Relaxed structures from a DFT study of these cases:
- a 2-atom Co cluster on Pt(111)
- a single Co adatom on Pt(111)
- a 3-atom Co cluster on Pt(111)
- a 4-atom Co cluster on Pt(111)
- a 5-atom Co cluster on Pt(111)
- a 6-atom Co cluster on Pt(111)

They can include metastable forms and reference structures, such as a clean host or a free molecule. Learned potentials proposed many of the starting structures, and made any amorphous part.

A slab (Co4Pt64, net moment 11.4 μB), relaxed in RPBE with the first 32 atoms held:
68
Lattice="11.2939 0 0 5.6469 9.7808 0 0 0 25.7336" pbc="T T F"
Pt 1.412 0.815 2.034
Pt 4.235 0.815 2.034
Pt 7.059 0.815 2.034
Pt 9.883 0.815 2.034
Pt 2.824 3.26 2.034
Pt 5.647 3.26 2.034
Pt 8.471 3.26 2.034
Pt 11.294 3.26 2.034
Pt 4.235 5.705 2.034
Pt 7.059 5.705 2.034
Pt 9.883 5.705 2.034
Pt 12.706 5.705 2.034
Pt 5.647 8.15 2.034
Pt 8.471 8.15 2.034
Pt 11.294 8.15 2.034
Pt 14.117 8.15 2.034
Pt 2.824 1.631 4.339
Pt 5.647 1.631 4.339
Pt 8.471 1.631 4.339
Pt 11.294 1.631 4.339
Pt 4.235 4.076 4.339
Pt 7.059 4.076 4.339
Pt 9.883 4.076 4.339
Pt 12.706 4.076 4.339
Pt 5.647 6.521 4.339
Pt 8.471 6.521 4.339
Pt 11.294 6.521 4.339
Pt 14.117 6.521 4.339
Pt 7.059 8.966 4.339
Pt 9.883 8.966 4.339
Pt 12.706 8.966 4.339
Pt 15.529 8.966 4.339
Pt 0.003 0.001 6.645
Pt 2.824 0.036 6.617
Pt 5.645 0.001 6.645
Pt 4.238 2.457 6.645
Pt 7.063 2.454 6.622
Pt 9.878 2.455 6.622
Pt 12.703 2.457 6.645
Pt 2.824 4.872 6.636
Pt 5.662 4.901 6.636
Pt 11.279 4.901 6.636
Pt 4.237 7.337 6.632
Pt 7.037 7.333 6.613
Pt 9.905 7.333 6.612
Pt 12.704 7.337 6.632
Pt 14.117 9.777 6.61
Pt 8.47 4.917 6.66
Pt 8.472 8.152 8.762
Pt 7.11 0.832 8.949
Pt 9.832 0.832 8.949
Pt 1.284 0.868 8.984
Pt 4.363 0.868 8.984
Pt 5.669 3.299 8.959
Pt 8.471 3.283 8.96
Pt 11.273 3.299 8.96
Pt 4.22 5.697 8.952
Pt 12.721 5.698 8.952
Pt 5.587 8.148 9.045
Pt 11.355 8.148 9.045
Pt 14.118 8.142 8.958
Pt 2.823 3.244 9.073
Pt 7.018 5.694 9.063
Pt 9.924 5.693 9.061
Co 2.824 1.245 10.885
Co 8.469 6.806 10.867
Co 7.286 8.897 10.853
Co 9.657 8.895 10.854

A slab (Co4Pt64, net moment 10.4 μB), relaxed in RPBE with the first 32 atoms held:
68
Lattice="11.2939 0 0 5.6469 9.7808 0 0 0 25.7336" pbc="T T F"
Pt 1.412 0.815 2.034
Pt 4.235 0.815 2.034
Pt 7.059 0.815 2.034
Pt 9.883 0.815 2.034
Pt 2.824 3.26 2.034
Pt 5.647 3.26 2.034
Pt 8.471 3.26 2.034
Pt 11.294 3.26 2.034
Pt 4.235 5.705 2.034
Pt 7.059 5.705 2.034
Pt 9.883 5.705 2.034
Pt 12.706 5.705 2.034
Pt 5.647 8.15 2.034
Pt 8.471 8.15 2.034
Pt 11.294 8.15 2.034
Pt 14.117 8.15 2.034
Pt 2.824 1.631 4.339
Pt 5.647 1.631 4.339
Pt 8.471 1.631 4.339
Pt 11.294 1.631 4.339
Pt 4.235 4.076 4.339
Pt 7.059 4.076 4.339
Pt 9.883 4.076 4.339
Pt 12.706 4.076 4.339
Pt 5.647 6.521 4.339
Pt 8.471 6.521 4.339
Pt 11.294 6.521 4.339
Pt 14.117 6.521 4.339
Pt 7.059 8.966 4.339
Pt 9.883 8.966 4.339
Pt 12.706 8.966 4.339
Pt 15.529 8.966 4.339
Pt 2.833 0.002 6.636
Pt 5.639 0.003 6.636
Pt 1.419 2.449 6.61
Pt 4.236 2.436 6.637
Pt 7.053 2.45 6.61
Pt 9.883 2.451 6.617
Pt 5.656 4.896 6.637
Pt 8.464 4.898 6.635
Pt 11.301 4.898 6.635
Pt 14.11 4.896 6.637
Pt 4.236 7.329 6.609
Pt 7.062 7.327 6.636
Pt 12.704 7.327 6.636
Pt 5.651 9.779 6.616
Pt 14.115 9.779 6.617
Pt 9.883 7.337 6.655
Pt 9.884 0.817 8.941
Pt 1.391 0.852 8.944
Pt 7.082 0.852 8.943
Pt 8.451 3.224 8.944
Pt 11.316 3.224 8.944
Pt 9.884 5.584 8.935
Pt 5.605 8.151 8.943
Pt 8.357 8.214 8.939
Pt 11.41 8.214 8.939
Pt 14.163 8.151 8.943
Pt 2.834 3.266 8.952
Pt 5.64 3.266 8.952
Pt 4.237 5.695 8.953
Pt 4.236 0.826 9.059
Pt 7.052 5.7 9.064
Pt 12.716 5.699 9.062
Co 8.682 6.641 10.883
Co 11.088 6.641 10.884
Co 9.885 8.729 10.878
Co 9.903 7.358 12.73

A slab (Co5Pt64, net moment 17.2 μB), relaxed in r2SCAN+rVV10 with the first 32 atoms held:
69
Lattice="11.1036 0 0 5.5518 9.616 0 0 0 25.3" pbc="T T F"
Pt 1.388 0.801 2
Pt 4.164 0.801 2
Pt 6.94 0.801 2
Pt 9.716 0.801 2
Pt 2.776 3.205 2
Pt 5.552 3.205 2
Pt 8.328 3.205 2
Pt 11.104 3.205 2
Pt 4.164 5.609 2
Pt 6.94 5.609 2
Pt 9.716 5.609 2
Pt 12.492 5.609 2
Pt 5.552 8.013 2
Pt 8.328 8.013 2
Pt 11.104 8.013 2
Pt 13.879 8.013 2
Pt 2.776 1.603 4.266
Pt 5.552 1.603 4.266
Pt 8.328 1.603 4.266
Pt 11.104 1.603 4.266
Pt 4.164 4.007 4.266
Pt 6.94 4.007 4.266
Pt 9.716 4.007 4.266
Pt 12.492 4.007 4.266
Pt 5.552 6.411 4.266
Pt 8.328 6.411 4.266
Pt 11.104 6.411 4.266
Pt 13.879 6.411 4.266
Pt 6.94 8.815 4.266
Pt 9.716 8.815 4.266
Pt 12.492 8.815 4.266
Pt 15.267 8.815 4.266
Pt 1.401 2.393 6.542
Pt 4.165 2.426 6.509
Pt 6.93 2.391 6.539
Pt 9.716 2.394 6.515
Pt 2.778 4.797 6.524
Pt 5.549 4.797 6.524
Pt 8.321 4.801 6.506
Pt 11.111 4.802 6.504
Pt 6.926 7.204 6.535
Pt 9.714 7.207 6.526
Pt 12.505 7.206 6.538
Pt 15.267 7.222 6.545
Pt 5.551 9.606 6.538
Pt 8.307 9.593 6.509
Pt 11.118 9.596 6.512
Pt 13.877 9.608 6.542
Pt 4.148 0.815 8.653
Pt 9.713 0.79 8.824
Pt 8.336 3.213 8.811
Pt 11.083 3.212 8.811
Pt 9.715 5.532 8.804
Pt 4.156 5.605 8.815
Pt 6.913 5.576 8.817
Pt 12.51 5.563 8.816
Pt 8.342 7.887 8.844
Pt 11.089 7.893 8.844
Pt 1.313 0.848 8.85
Pt 7.006 0.844 8.855
Pt 2.769 3.227 8.921
Pt 5.563 3.237 8.901
Pt 5.536 7.99 8.916
Pt 13.885 7.993 8.919
Co 2.882 1.393 10.731
Co 5.393 1.441 10.711
Co 7.146 8.899 10.724
Co 12.275 8.891 10.727
Co 9.709 8.961 10.709

A slab (Co5Pt64, net moment 15.4 μB), relaxed in r2SCAN+rVV10 with the first 32 atoms held:
69
Lattice="11.1036 0 0 5.5518 9.616 0 0 0 25.3" pbc="T T F"
Pt 1.388 0.801 2
Pt 4.164 0.801 2
Pt 6.94 0.801 2
Pt 9.716 0.801 2
Pt 2.776 3.205 2
Pt 5.552 3.205 2
Pt 8.328 3.205 2
Pt 11.104 3.205 2
Pt 4.164 5.609 2
Pt 6.94 5.609 2
Pt 9.716 5.609 2
Pt 12.492 5.609 2
Pt 5.552 8.013 2
Pt 8.328 8.013 2
Pt 11.104 8.013 2
Pt 13.879 8.013 2
Pt 2.776 1.603 4.266
Pt 5.552 1.603 4.266
Pt 8.328 1.603 4.266
Pt 11.104 1.603 4.266
Pt 4.164 4.007 4.266
Pt 6.94 4.007 4.266
Pt 9.716 4.007 4.266
Pt 12.492 4.007 4.266
Pt 5.552 6.411 4.266
Pt 8.328 6.411 4.266
Pt 11.104 6.411 4.266
Pt 13.879 6.411 4.266
Pt 6.94 8.815 4.266
Pt 9.716 8.815 4.266
Pt 12.492 8.815 4.266
Pt 15.267 8.815 4.266
Pt 2.769 0.003 6.507
Pt 11.097 0.007 6.518
Pt 4.161 2.407 6.529
Pt 6.95 2.397 6.532
Pt 9.697 2.416 6.528
Pt 12.482 2.407 6.519
Pt 5.57 4.796 6.506
Pt 8.338 4.803 6.534
Pt 11.112 4.823 6.533
Pt 13.852 4.792 6.508
Pt 6.934 7.21 6.533
Pt 9.718 7.214 6.517
Pt 15.267 7.241 6.509
Pt 11.103 9.612 6.517
Pt 13.872 9.602 6.531
Pt 12.504 7.205 6.553
Pt 4.129 5.625 8.643
Pt 1.359 0.817 8.807
Pt 4.139 0.767 8.806
Pt 6.942 0.773 8.823
Pt 9.69 0.823 8.809
Pt 5.537 3.104 8.811
Pt 11.072 3.212 8.81
Pt 9.739 5.614 8.825
Pt 7.018 5.669 8.816
Pt 8.344 8.047 8.807
Pt 11.095 8.013 8.821
Pt 2.719 3.164 8.873
Pt 8.3 3.217 8.927
Pt 12.454 5.606 8.931
Pt 13.855 8.047 8.924
Pt 5.555 8.084 8.872
Co 4.16 4.093 10.674
Co 5.458 6.391 10.677
Co 6.536 4.241 10.79
Co 14.077 6.303 10.771
Co 4.648 5.329 12.418

A slab (Co5Pt64, net moment 16.6 μB), relaxed in r2SCAN+rVV10 with the first 32 atoms held:
69
Lattice="11.1036 0 0 5.5518 9.616 0 0 0 25.3" pbc="T T F"
Pt 1.388 0.801 2
Pt 4.164 0.801 2
Pt 6.94 0.801 2
Pt 9.716 0.801 2
Pt 2.776 3.205 2
Pt 5.552 3.205 2
Pt 8.328 3.205 2
Pt 11.104 3.205 2
Pt 4.164 5.609 2
Pt 6.94 5.609 2
Pt 9.716 5.609 2
Pt 12.492 5.609 2
Pt 5.552 8.013 2
Pt 8.328 8.013 2
Pt 11.104 8.013 2
Pt 13.879 8.013 2
Pt 2.776 1.603 4.266
Pt 5.552 1.603 4.266
Pt 8.328 1.603 4.266
Pt 11.104 1.603 4.266
Pt 4.164 4.007 4.266
Pt 6.94 4.007 4.266
Pt 9.716 4.007 4.266
Pt 12.492 4.007 4.266
Pt 5.552 6.411 4.266
Pt 8.328 6.411 4.266
Pt 11.104 6.411 4.266
Pt 13.879 6.411 4.266
Pt 6.94 8.815 4.266
Pt 9.716 8.815 4.266
Pt 12.492 8.815 4.266
Pt 15.267 8.815 4.266
Pt 2.784 0.005 6.499
Pt 8.318 -0.001 6.545
Pt 1.395 2.404 6.517
Pt 4.165 2.417 6.529
Pt 6.906 2.384 6.507
Pt 9.731 2.385 6.504
Pt 5.546 4.799 6.544
Pt 8.318 4.83 6.505
Pt 11.099 4.806 6.542
Pt 13.86 4.814 6.538
Pt 6.93 7.21 6.519
Pt 9.719 7.218 6.517
Pt 12.487 7.193 6.539
Pt 15.258 7.207 6.515
Pt 11.116 9.611 6.529
Pt 16.648 9.609 6.519
Pt 8.315 3.194 8.636
Pt 1.408 0.771 8.797
Pt 4.163 0.8 8.808
Pt 2.805 3.195 8.826
Pt 11.198 3.156 8.808
Pt 4.131 5.604 8.82
Pt 9.721 5.715 8.809
Pt 5.535 8.003 8.817
Pt 8.312 8.046 8.797
Pt 11.11 8.043 8.827
Pt 13.859 7.987 8.821
Pt 9.723 0.717 8.863
Pt 6.924 0.769 8.914
Pt 5.516 3.207 8.91
Pt 12.479 5.602 8.939
Pt 6.87 5.657 8.861
Co 9.645 2.411 10.664
Co 8.29 4.739 10.663
Co 7.135 2.515 10.755
Co 10.667 4.556 10.791
Co 8.806 3.482 12.38

A slab (Co5Pt64, net moment 13.7 μB), relaxed in RPBE with the first 32 atoms held:
69
Lattice="11.2939 0 0 5.6469 9.7808 0 0 0 25.7336" pbc="T T F"
Pt 1.412 0.815 2.034
Pt 4.235 0.815 2.034
Pt 7.059 0.815 2.034
Pt 9.883 0.815 2.034
Pt 2.824 3.26 2.034
Pt 5.647 3.26 2.034
Pt 8.471 3.26 2.034
Pt 11.294 3.26 2.034
Pt 4.235 5.705 2.034
Pt 7.059 5.705 2.034
Pt 9.883 5.705 2.034
Pt 12.706 5.705 2.034
Pt 5.647 8.15 2.034
Pt 8.471 8.15 2.034
Pt 11.294 8.15 2.034
Pt 14.117 8.15 2.034
Pt 2.824 1.631 4.339
Pt 5.647 1.631 4.339
Pt 8.471 1.631 4.339
Pt 11.294 1.631 4.339
Pt 4.235 4.076 4.339
Pt 7.059 4.076 4.339
Pt 9.883 4.076 4.339
Pt 12.706 4.076 4.339
Pt 5.647 6.521 4.339
Pt 8.471 6.521 4.339
Pt 11.294 6.521 4.339
Pt 14.117 6.521 4.339
Pt 7.059 8.966 4.339
Pt 9.883 8.966 4.339
Pt 12.706 8.966 4.339
Pt 15.529 8.966 4.339
Pt 9.883 2.443 6.621
Pt 4.235 2.468 6.612
Pt 2.831 4.882 6.637
Pt 5.639 4.882 6.636
Pt 8.46 4.89 6.61
Pt 11.305 4.89 6.611
Pt 7.042 7.333 6.646
Pt 9.882 7.336 6.635
Pt 12.722 7.333 6.646
Pt 5.648 9.776 6.649
Pt 8.45 9.764 6.619
Pt 11.315 9.764 6.618
Pt 14.117 9.776 6.648
Pt 1.424 2.438 6.65
Pt 7.048 2.438 6.65
Pt 15.529 7.355 6.668
Pt 4.234 0.832 8.775
Pt 9.882 5.636 8.941
Pt 9.883 0.825 8.962
Pt 1.329 0.882 9.002
Pt 7.142 0.884 9.002
Pt 8.485 3.287 8.953
Pt 11.281 3.287 8.954
Pt 4.235 5.726 8.967
Pt 7.028 5.675 8.962
Pt 12.736 5.676 8.963
Pt 8.476 8.025 8.986
Pt 11.286 8.027 8.986
Pt 2.818 3.3 9.068
Pt 5.653 3.299 9.066
Pt 5.65 8.158 9.089
Pt 14.113 8.159 9.089
Co 3.022 1.433 10.892
Co 5.444 1.43 10.888
Co 7.403 9.146 10.909
Co 12.357 9.148 10.908
Co 9.879 9.156 10.853

A slab (Co5Pt64, net moment 12.5 μB), relaxed in RPBE with the first 32 atoms held:
69
Lattice="11.2939 0 0 5.6469 9.7808 0 0 0 25.7336" pbc="T T F"
Pt 1.412 0.815 2.034
Pt 4.235 0.815 2.034
Pt 7.059 0.815 2.034
Pt 9.883 0.815 2.034
Pt 2.824 3.26 2.034
Pt 5.647 3.26 2.034
Pt 8.471 3.26 2.034
Pt 11.294 3.26 2.034
Pt 4.235 5.705 2.034
Pt 7.059 5.705 2.034
Pt 9.883 5.705 2.034
Pt 12.706 5.705 2.034
Pt 5.647 8.15 2.034
Pt 8.471 8.15 2.034
Pt 11.294 8.15 2.034
Pt 14.117 8.15 2.034
Pt 2.824 1.631 4.339
Pt 5.647 1.631 4.339
Pt 8.471 1.631 4.339
Pt 11.294 1.631 4.339
Pt 4.235 4.076 4.339
Pt 7.059 4.076 4.339
Pt 9.883 4.076 4.339
Pt 12.706 4.076 4.339
Pt 5.647 6.521 4.339
Pt 8.471 6.521 4.339
Pt 11.294 6.521 4.339
Pt 14.117 6.521 4.339
Pt 7.059 8.966 4.339
Pt 9.883 8.966 4.339
Pt 12.706 8.966 4.339
Pt 15.529 8.966 4.339
Pt 2.818 0.004 6.611
Pt 11.286 0.009 6.625
Pt 4.236 2.449 6.638
Pt 7.067 2.438 6.646
Pt 12.695 2.449 6.625
Pt 9.857 2.461 6.644
Pt 5.669 4.878 6.62
Pt 8.481 4.887 6.646
Pt 11.307 4.905 6.643
Pt 14.092 4.872 6.612
Pt 7.056 7.334 6.638
Pt 9.89 7.336 6.623
Pt 15.532 7.368 6.612
Pt 11.298 9.775 6.623
Pt 14.112 9.763 6.643
Pt 12.726 7.325 6.666
Pt 4.207 5.722 8.76
Pt 1.388 0.83 8.946
Pt 4.22 0.773 8.945
Pt 8.5 8.185 8.945
Pt 7.074 0.782 8.967
Pt 9.862 0.838 8.955
Pt 5.635 3.148 8.973
Pt 2.772 3.208 9.014
Pt 11.265 3.268 8.955
Pt 9.919 5.71 8.967
Pt 7.15 5.773 8.973
Pt 11.3 8.148 8.963
Pt 5.667 8.222 9.014
Pt 8.431 3.284 9.098
Pt 12.682 5.7 9.094
Pt 14.111 8.175 9.094
Co 4.214 4.202 10.833
Co 5.527 6.477 10.834
Co 14.415 6.349 10.941
Co 6.591 4.346 10.972
Co 4.763 5.402 12.639

A slab (Co6Pt64, net moment 24.7 μB), relaxed in r2SCAN+rVV10 with the first 32 atoms held:
70
Lattice="11.1036 0 0 5.5518 9.616 0 0 0 25.3" pbc="T T F"
Pt 1.388 0.801 2
Pt 4.164 0.801 2
Pt 6.94 0.801 2
Pt 9.716 0.801 2
Pt 2.776 3.205 2
Pt 5.552 3.205 2
Pt 8.328 3.205 2
Pt 11.104 3.205 2
Pt 4.164 5.609 2
Pt 6.94 5.609 2
Pt 9.716 5.609 2
Pt 12.492 5.609 2
Pt 5.552 8.013 2
Pt 8.328 8.013 2
Pt 11.104 8.013 2
Pt 13.879 8.013 2
Pt 2.776 1.603 4.266
Pt 5.552 1.603 4.266
Pt 8.328 1.603 4.266
Pt 11.104 1.603 4.266
Pt 4.164 4.007 4.266
Pt 6.94 4.007 4.266
Pt 9.716 4.007 4.266
Pt 12.492 4.007 4.266
Pt 5.552 6.411 4.266
Pt 8.328 6.411 4.266
Pt 11.104 6.411 4.266
Pt 13.879 6.411 4.266
Pt 6.94 8.815 4.266
Pt 9.716 8.815 4.266
Pt 12.492 8.815 4.266
Pt 15.267 8.815 4.266
Pt 0.006 -0.001 6.537
Pt 2.776 0.029 6.5
Pt 5.55 -0.001 6.537
Pt 1.399 2.418 6.537
Pt 4.154 2.418 6.537
Pt 6.933 2.41 6.507
Pt 9.725 2.41 6.508
Pt 5.536 4.811 6.537
Pt 8.33 4.814 6.537
Pt 11.121 4.811 6.537
Pt 4.158 7.197 6.536
Pt 6.916 7.199 6.502
Pt 9.74 7.198 6.5
Pt 12.499 7.197 6.538
Pt 13.881 9.608 6.507
Pt 2.775 4.808 6.565
Pt 8.353 8.029 8.636
Pt 1.31 0.844 8.843
Pt 4.249 0.839 8.848
Pt 6.984 0.828 8.815
Pt 9.676 0.827 8.812
Pt 5.55 3.204 8.828
Pt 8.33 3.159 8.812
Pt 11.11 3.209 8.829
Pt 6.951 5.524 8.832
Pt 9.713 5.521 8.843
Pt 13.877 8.013 8.828
Pt 5.483 8.066 8.832
Pt 11.178 8.069 8.848
Pt 2.779 3.215 8.941
Pt 4.155 5.605 8.938
Pt 12.501 5.608 8.941
Co 5.857 6.587 10.747
Co 8.332 6.612 10.718
Co 7.116 8.718 10.718
Co 9.54 8.714 10.739
Co 2.762 1.242 10.765
Co 10.784 6.58 10.765

A slab (Co6Pt64, net moment 22.2 μB), relaxed in r2SCAN+rVV10 with the first 32 atoms held:
70
Lattice="11.1036 0 0 5.5518 9.616 0 0 0 25.3" pbc="T T F"
Pt 1.388 0.801 2
Pt 4.164 0.801 2
Pt 6.94 0.801 2
Pt 9.716 0.801 2
Pt 2.776 3.205 2
Pt 5.552 3.205 2
Pt 8.328 3.205 2
Pt 11.104 3.205 2
Pt 4.164 5.609 2
Pt 6.94 5.609 2
Pt 9.716 5.609 2
Pt 12.492 5.609 2
Pt 5.552 8.013 2
Pt 8.328 8.013 2
Pt 11.104 8.013 2
Pt 13.879 8.013 2
Pt 2.776 1.603 4.266
Pt 5.552 1.603 4.266
Pt 8.328 1.603 4.266
Pt 11.104 1.603 4.266
Pt 4.164 4.007 4.266
Pt 6.94 4.007 4.266
Pt 9.716 4.007 4.266
Pt 12.492 4.007 4.266
Pt 5.552 6.411 4.266
Pt 8.328 6.411 4.266
Pt 11.104 6.411 4.266
Pt 13.879 6.411 4.266
Pt 6.94 8.815 4.266
Pt 9.716 8.815 4.266
Pt 12.492 8.815 4.266
Pt 15.267 8.815 4.266
Pt 2.775 0.024 6.504
Pt 4.163 2.408 6.541
Pt 6.939 2.402 6.518
Pt 9.719 2.41 6.508
Pt 12.5 2.425 6.53
Pt 5.545 4.803 6.54
Pt 8.327 4.815 6.543
Pt 11.102 4.814 6.529
Pt 6.916 7.198 6.504
Pt 9.742 7.195 6.504
Pt 12.484 7.208 6.53
Pt 15.251 7.191 6.529
Pt 5.551 9.614 6.52
Pt 11.096 9.61 6.544
Pt 13.875 9.607 6.508
Pt 2.791 4.797 6.554
Pt 8.37 7.985 8.64
Pt 4.249 0.827 8.847
Pt 6.972 0.793 8.817
Pt 9.668 0.823 8.802
Pt 1.309 0.853 8.804
Pt 5.563 3.193 8.832
Pt 8.346 3.174 8.817
Pt 11.103 3.232 8.82
Pt 6.955 5.515 8.845
Pt 12.521 5.587 8.825
Pt 5.463 8.049 8.804
Pt 13.852 7.992 8.82
Pt 2.791 3.193 8.942
Pt 4.178 5.594 8.943
Pt 9.758 5.574 8.92
Pt 11.151 7.987 8.92
Co 7.001 8.772 10.639
Co 8.29 6.536 10.735
Co 9.584 8.774 10.737
Co 2.749 1.173 10.799
Co 5.903 6.64 10.797
Co 8.138 8.114 12.395

A slab (Co6Pt64, net moment 20.3 μB), relaxed in r2SCAN+rVV10 with the first 32 atoms held:
70
Lattice="11.1036 0 0 5.5518 9.616 0 0 0 25.3" pbc="T T F"
Pt 1.388 0.801 2
Pt 4.164 0.801 2
Pt 6.94 0.801 2
Pt 9.716 0.801 2
Pt 2.776 3.205 2
Pt 5.552 3.205 2
Pt 8.328 3.205 2
Pt 11.104 3.205 2
Pt 4.164 5.609 2
Pt 6.94 5.609 2
Pt 9.716 5.609 2
Pt 12.492 5.609 2
Pt 5.552 8.013 2
Pt 8.328 8.013 2
Pt 11.104 8.013 2
Pt 13.879 8.013 2
Pt 2.776 1.603 4.266
Pt 5.552 1.603 4.266
Pt 8.328 1.603 4.266
Pt 11.104 1.603 4.266
Pt 4.164 4.007 4.266
Pt 6.94 4.007 4.266
Pt 9.716 4.007 4.266
Pt 12.492 4.007 4.266
Pt 5.552 6.411 4.266
Pt 8.328 6.411 4.266
Pt 11.104 6.411 4.266
Pt 13.879 6.411 4.266
Pt 6.94 8.815 4.266
Pt 9.716 8.815 4.266
Pt 12.492 8.815 4.266
Pt 15.267 8.815 4.266
Pt 2.781 0.026 6.505
Pt 5.553 0 6.519
Pt 1.392 2.412 6.538
Pt 4.162 2.423 6.538
Pt 6.941 2.41 6.508
Pt 9.719 2.404 6.518
Pt 5.564 4.812 6.536
Pt 11.107 4.806 6.546
Pt 4.169 7.201 6.521
Pt 6.915 7.192 6.503
Pt 9.739 7.198 6.508
Pt 12.506 7.19 6.528
Pt 5.56 9.61 6.536
Pt 13.885 9.606 6.507
Pt 8.331 4.818 6.55
Pt 13.868 4.793 6.555
Pt 8.287 7.981 8.638
Pt 1.315 0.831 8.831
Pt 4.259 0.833 8.824
Pt 6.994 0.822 8.801
Pt 9.691 0.792 8.813
Pt 5.564 3.229 8.826
Pt 8.317 3.171 8.82
Pt 11.104 3.192 8.83
Pt 4.152 5.578 8.824
Pt 13.917 7.986 8.813
Pt 11.204 8.053 8.803
Pt 2.779 3.179 8.943
Pt 9.698 5.509 8.873
Pt 12.498 5.585 8.935
Pt 5.504 7.977 8.89
Pt 6.924 5.576 8.951
Co 10.902 6.571 10.743
Co 9.647 8.678 10.664
Co 7.011 8.769 10.709
Co 2.808 1.119 10.809
Co 8.424 6.628 10.766
Co 8.363 8.4 12.421

A slab (Co6Pt64, net moment 16.5 μB), relaxed in RPBE with the first 32 atoms held:
70
Lattice="11.2939 0 0 5.6469 9.7808 0 0 0 25.7336" pbc="T T F"
Pt 1.412 0.815 2.034
Pt 4.235 0.815 2.034
Pt 7.059 0.815 2.034
Pt 9.883 0.815 2.034
Pt 2.824 3.26 2.034
Pt 5.647 3.26 2.034
Pt 8.471 3.26 2.034
Pt 11.294 3.26 2.034
Pt 4.235 5.705 2.034
Pt 7.059 5.705 2.034
Pt 9.883 5.705 2.034
Pt 12.706 5.705 2.034
Pt 5.647 8.15 2.034
Pt 8.471 8.15 2.034
Pt 11.294 8.15 2.034
Pt 14.117 8.15 2.034
Pt 2.824 1.631 4.339
Pt 5.647 1.631 4.339
Pt 8.471 1.631 4.339
Pt 11.294 1.631 4.339
Pt 4.235 4.076 4.339
Pt 7.059 4.076 4.339
Pt 9.883 4.076 4.339
Pt 12.706 4.076 4.339
Pt 5.647 6.521 4.339
Pt 8.471 6.521 4.339
Pt 11.294 6.521 4.339
Pt 14.117 6.521 4.339
Pt 7.059 8.966 4.339
Pt 9.883 8.966 4.339
Pt 12.706 8.966 4.339
Pt 15.529 8.966 4.339
Pt 2.825 0.029 6.612
Pt 7.05 2.452 6.611
Pt 9.895 2.453 6.61
Pt 5.631 4.896 6.65
Pt 8.472 4.9 6.644
Pt 4.232 7.32 6.65
Pt 7.034 7.322 6.612
Pt 9.908 7.323 6.612
Pt 5.656 9.778 6.644
Pt 11.288 9.778 6.645
Pt 14.119 9.771 6.611
Pt 1.427 2.458 6.651
Pt 4.225 2.456 6.652
Pt 2.824 4.891 6.697
Pt 11.312 4.898 6.651
Pt 12.71 7.322 6.652
Pt 8.476 8.154 8.765
Pt 7.105 0.842 8.945
Pt 9.844 0.845 8.943
Pt 8.476 3.213 8.943
Pt 1.328 0.864 9.007
Pt 4.328 0.86 9.009
Pt 5.645 3.267 8.967
Pt 11.307 3.268 8.967
Pt 7.074 5.608 9.001
Pt 9.882 5.61 9.007
Pt 14.122 8.146 8.967
Pt 5.57 8.214 9.001
Pt 11.379 8.209 9.009
Pt 2.829 3.267 9.114
Pt 4.239 5.708 9.112
Pt 12.714 5.708 9.114
Co 2.826 1.242 10.93
Co 6.012 6.731 10.923
Co 10.959 6.718 10.93
Co 8.477 6.761 10.875
Co 9.676 8.847 10.878
Co 7.27 8.852 10.875

A slab (Co6Pt64, net moment 15 μB), relaxed in RPBE with the first 32 atoms held:
70
Lattice="11.2939 0 0 5.6469 9.7808 0 0 0 25.7336" pbc="T T F"
Pt 1.412 0.815 2.034
Pt 4.235 0.815 2.034
Pt 7.059 0.815 2.034
Pt 9.883 0.815 2.034
Pt 2.824 3.26 2.034
Pt 5.647 3.26 2.034
Pt 8.471 3.26 2.034
Pt 11.294 3.26 2.034
Pt 4.235 5.705 2.034
Pt 7.059 5.705 2.034
Pt 9.883 5.705 2.034
Pt 12.706 5.705 2.034
Pt 5.647 8.15 2.034
Pt 8.471 8.15 2.034
Pt 11.294 8.15 2.034
Pt 14.117 8.15 2.034
Pt 2.824 1.631 4.339
Pt 5.647 1.631 4.339
Pt 8.471 1.631 4.339
Pt 11.294 1.631 4.339
Pt 4.235 4.076 4.339
Pt 7.059 4.076 4.339
Pt 9.883 4.076 4.339
Pt 12.706 4.076 4.339
Pt 5.647 6.521 4.339
Pt 8.471 6.521 4.339
Pt 11.294 6.521 4.339
Pt 14.117 6.521 4.339
Pt 7.059 8.966 4.339
Pt 9.883 8.966 4.339
Pt 12.706 8.966 4.339
Pt 15.529 8.966 4.339
Pt 0 0.001 6.625
Pt 2.821 0.028 6.619
Pt 7.057 2.447 6.622
Pt 9.889 2.455 6.612
Pt 12.716 2.468 6.644
Pt 8.472 4.902 6.649
Pt 11.295 4.9 6.64
Pt 7.034 7.324 6.619
Pt 9.913 7.319 6.613
Pt 12.699 7.331 6.64
Pt 15.515 7.317 6.643
Pt 11.284 9.775 6.649
Pt 14.113 9.771 6.612
Pt 4.233 2.45 6.651
Pt 2.845 4.878 6.682
Pt 5.643 4.891 6.651
Pt 8.5 8.133 8.77
Pt 9.828 0.848 8.94
Pt 4.341 0.847 9.001
Pt 7.095 0.811 8.953
Pt 1.314 0.873 8.964
Pt 8.493 3.232 8.953
Pt 5.657 3.255 8.968
Pt 11.293 3.302 8.962
Pt 7.085 5.598 9.001
Pt 12.728 5.693 8.975
Pt 14.082 8.132 8.961
Pt 5.549 8.208 8.963
Pt 2.837 3.24 9.114
Pt 4.26 5.704 9.113
Pt 9.911 5.683 9.075
Pt 11.33 8.137 9.073
Co 7.155 8.91 10.82
Co 2.804 1.228 10.939
Co 5.982 6.737 10.936
Co 8.386 6.751 10.91
Co 9.644 8.925 10.907
Co 8.287 8.268 12.646
